Relaxed structures: P63/mmc Lu(0001) on P63/mmc Sr(0001)

13 cells of Lu(0001) on 9 of Sr(0001), with [52-70] along [11-20]; the film is strained by +1.6% and +1.6% in the plane and −0.8% along its normal. The learned potential PET-MAD placed the film on the substrate, for up to three pairs of terminations. DFT then relaxed up to 6 Å on each side of the interface, with the rest of the substrate held and the rest of the film rigid, and the same atoms of each slab alone.

The interface (Lu65Sr36), relaxed in r2SCAN+rVV10:
101
Lattice="12.8263 0 0 -6.4132 11.1079 0 0 0 38.4" pbc="T T F"
Sr 0.009 2.471 7.065
Sr 4.285 2.471 7.065
Sr 8.56 2.471 7.065
Sr -2.129 6.174 7.065
Sr 2.147 6.174 7.065
Sr 6.422 6.174 7.065
Sr -4.266 9.877 7.065
Sr 0.009 9.877 7.065
Sr 4.284 9.877 7.065
Sr 2.146 1.243 10.513
Sr 6.421 1.243 10.513
Sr 10.697 1.243 10.513
Sr 0.008 4.946 10.513
Sr 4.284 4.946 10.513
Sr 8.559 4.946 10.513
Sr -2.13 8.648 10.513
Sr 2.146 8.648 10.513
Sr 6.421 8.648 10.513
Sr 0.004 2.48 14.016
Sr 4.306 2.479 14.016
Sr 8.548 2.472 14.016
Sr -2.137 6.178 14.009
Sr 2.154 6.163 14.014
Sr 6.436 6.211 14.023
Sr -4.285 9.911 14.01
Sr -0.015 9.856 14.009
Sr 4.251 9.895 14.01
Sr 4.355 4.99 17.544
Sr 2.105 8.606 17.542
Sr 6.336 8.746 17.546
Sr 6.486 1.16 17.581
Sr 10.711 1.288 17.572
Sr 2.168 1.396 17.585
Sr 8.522 4.933 17.56
Sr -0.027 5.013 17.567
Sr -2.297 8.632 17.572
Lu 9.09 2.459 20.677
Lu -0.216 3.104 20.688
Lu 6.607 4.952 20.721
Lu -2.543 5.843 20.677
Lu 0.833 6.757 20.726
Lu 4.244 7.498 20.668
Lu 1.824 10.238 20.742
Lu 5.303 10.819 20.729
Lu 3.088 4.043 20.757
Lu 7.831 8.26 20.757
Lu 2.283 0.511 20.895
Lu 5.571 1.625 20.873
Lu -1.529 9.337 20.867
Lu 7.667 1.004 23.434
Lu 11.114 1.797 23.37
Lu 1.752 2.633 23.449
Lu 8.684 4.414 23.363
Lu -0.662 5.215 23.37
Lu 2.766 6.09 23.424
Lu 6.217 6.954 23.419
Lu -3.104 7.802 23.436
Lu 3.743 9.504 23.42
Lu 4.243 0.113 23.52
Lu 5.198 3.559 23.46
Lu 0.335 8.669 23.458
Lu -5.632 10.325 23.469
Lu 2.266 0.672 26.128
Lu 5.719 1.527 26.128
Lu 9.172 2.381 26.128
Lu -0.201 3.236 26.128
Lu 3.253 4.09 26.128
Lu 6.706 4.945 26.128
Lu -2.667 5.799 26.128
Lu 0.786 6.654 26.128
Lu 4.239 7.508 26.128
Lu 7.692 8.362 26.128
Lu -1.681 9.217 26.128
Lu 1.773 10.071 26.128
Lu 5.226 10.926 26.128
Lu 4.241 0.101 28.816
Lu 7.694 0.955 28.816
Lu 11.147 1.81 28.816
Lu 1.774 2.664 28.816
Lu 5.227 3.519 28.816
Lu 8.681 4.373 28.816
Lu -0.693 5.228 28.816
Lu 2.761 6.082 28.816
Lu 6.214 6.936 28.816
Lu -3.159 7.791 28.816
Lu 0.294 8.645 28.816
Lu 3.747 9.5 28.816
Lu -5.626 10.354 28.816
Lu 2.277 0.667 31.416
Lu 5.73 1.521 31.416
Lu 9.183 2.376 31.416
Lu -0.19 3.23 31.416
Lu 3.263 4.084 31.416
Lu 6.717 4.939 31.416
Lu -2.656 5.793 31.416
Lu 0.797 6.648 31.416
Lu 4.25 7.502 31.416
Lu 7.703 8.357 31.416
Lu -1.67 9.211 31.416
Lu 1.784 10.066 31.416
Lu 5.237 10.92 31.416

The strained slab of P63/mmc Lu(0001) alone (Lu65), relaxed in r2SCAN+rVV10:
65
Lattice="12.8263 0 0 -6.4132 11.1079 0 0 0 24" pbc="T T F"
Lu 2.272 0.684 6.642
Lu 5.724 1.54 6.641
Lu 9.178 2.394 6.637
Lu -0.195 3.249 6.637
Lu 3.258 4.104 6.638
Lu 6.711 4.957 6.637
Lu -2.662 5.812 6.636
Lu 0.792 6.667 6.637
Lu 4.245 7.521 6.638
Lu 7.698 8.374 6.637
Lu -1.674 9.23 6.641
Lu 1.779 10.084 6.636
Lu 5.232 10.938 6.637
Lu 4.241 0.115 9.29
Lu 7.695 0.969 9.287
Lu 11.148 1.824 9.287
Lu 1.774 2.679 9.288
Lu 5.227 3.533 9.287
Lu 8.681 4.387 9.287
Lu -0.692 5.242 9.286
Lu 2.761 6.097 9.287
Lu 6.214 6.95 9.287
Lu -3.159 7.805 9.287
Lu 0.295 8.66 9.287
Lu 3.748 9.514 9.287
Lu -5.626 10.368 9.288
Lu 2.273 0.687 11.999
Lu 5.726 1.541 11.999
Lu 9.179 2.396 11.999
Lu -0.194 3.25 11.999
Lu 3.26 4.105 11.999
Lu 6.713 4.959 11.999
Lu -2.66 5.814 11.999
Lu 0.793 6.668 11.999
Lu 4.246 7.523 11.999
Lu 7.699 8.377 11.999
Lu -1.674 9.231 11.999
Lu 1.78 10.086 11.999
Lu 5.233 10.94 11.999
Lu 4.248 0.115 14.687
Lu 7.701 0.97 14.687
Lu 11.154 1.824 14.687
Lu 1.781 2.679 14.687
Lu 5.234 3.533 14.687
Lu 8.688 4.388 14.687
Lu -0.686 5.242 14.687
Lu 2.768 6.097 14.687
Lu 6.221 6.951 14.687
Lu -3.152 7.805 14.687
Lu 0.301 8.66 14.687
Lu 3.754 9.514 14.687
Lu -5.619 10.369 14.687
Lu 2.284 0.681 17.287
Lu 5.737 1.536 17.287
Lu 9.19 2.39 17.287
Lu -0.183 3.245 17.287
Lu 3.27 4.099 17.287
Lu 6.724 4.953 17.287
Lu -2.649 5.808 17.287
Lu 0.804 6.662 17.287
Lu 4.257 7.517 17.287
Lu 7.71 8.371 17.287
Lu -1.663 9.226 17.287
Lu 1.79 10.08 17.287
Lu 5.244 10.935 17.287
